Relaxed structures: I4/m Ba2CaWO6(101) on Pn-3m Cu2O(111)

2 cells of Ba2CaWO6(101) on 2 of Cu2O(111), with [1-1-1] along [10-1]; the film is strained by +1.2% and +1.2% in the plane and −0.8% along its normal. The learned potential PET-MAD placed the film on the substrate, for up to three pairs of terminations. DFT then relaxed up to 6 Å on each side of the interface, with the rest of the substrate held and the rest of the film rigid, and the same atoms of each slab alone.

The strained slab of I4/m Ba2CaWO6(101) alone (16 Ba, 8 Ca, 48 O and 8 W atoms), relaxed in r2SCAN+rVV10:
80
Lattice="5.996 0 0 0 10.3853 0 0 0 32" pbc="T T F"
Ca 5.519 9.539 6.666
O 3.692 10.116 7.579
O 0.967 0.345 7.662
O 2.894 2.367 7.688
O 5.784 7.689 7.673
Ba 5.557 2.784 7.816
O 0.897 5.148 7.828
O 4.142 5.439 7.764
Ba 2.561 7.596 7.916
W 2.561 0.885 8.706
W 5.57 6.046 8.753
O 4.051 1.422 9.838
O 1.313 1.827 9.848
Ba 2.566 4.344 9.935
O 5.405 4.498 9.945
O 4.277 7.028 9.906
O 2.363 9.674 9.868
O 0.981 6.783 9.954
Ba 5.585 9.476 10.092
Ca 5.573 2.585 11.213
Ca 2.575 7.796 11.231
Ba 2.576 0.867 12.389
Ba 5.574 6.059 12.389
O 5.621 0.684 12.457
O 1.207 3.544 12.494
O 3.929 3.479 12.52
O 2.623 5.877 12.457
O 0.931 8.671 12.52
O 4.205 8.737 12.494
W 2.576 4.326 13.599
W 5.574 9.519 13.599
O 2.529 2.778 14.743
O 3.95 5.103 14.701
O 1.221 5.171 14.675
O 5.527 7.971 14.743
O 0.952 10.296 14.701
O 4.219 10.364 14.675
Ba 5.575 2.595 14.808
Ba 2.577 7.787 14.808
Ca 2.577 0.865 15.999
Ca 5.575 6.057 15.999
Ba 2.577 4.329 17.19
Ba 5.575 9.522 17.19
O 0.933 1.749 17.321
O 4.206 1.814 17.295
O 5.622 4.146 17.258
O 3.931 6.941 17.321
O 1.208 7.007 17.295
O 2.625 9.339 17.258
W 5.576 2.596 18.4
W 2.578 7.789 18.4
O 5.529 1.048 19.544
O 0.954 3.373 19.503
O 4.221 3.441 19.476
O 2.531 6.241 19.544
O 1.223 8.634 19.476
O 3.952 8.566 19.503
Ba 2.578 0.865 19.609
Ba 5.576 6.057 19.609
Ca 2.581 4.335 20.788
Ca 5.577 9.51 20.769
Ba 2.569 7.825 21.907
O 2.751 2.419 22.048
O 1.171 0.138 22.052
Ba 5.585 2.579 22.075
O 5.792 7.632 22.129
O 3.868 10.262 22.097
O 0.85 5.092 22.156
O 4.105 5.498 22.158
W 2.584 0.872 23.24
W 5.594 6.037 23.293
Ba 5.596 9.718 24.096
O 4.017 1.484 24.218
O 1.265 1.779 24.161
Ba 2.601 4.131 24.203
O 5.257 4.555 24.307
O 1.188 6.579 24.339
O 2.369 9.629 24.337
O 4.463 7.19 24.418
Ca 2.634 7.774 25.335
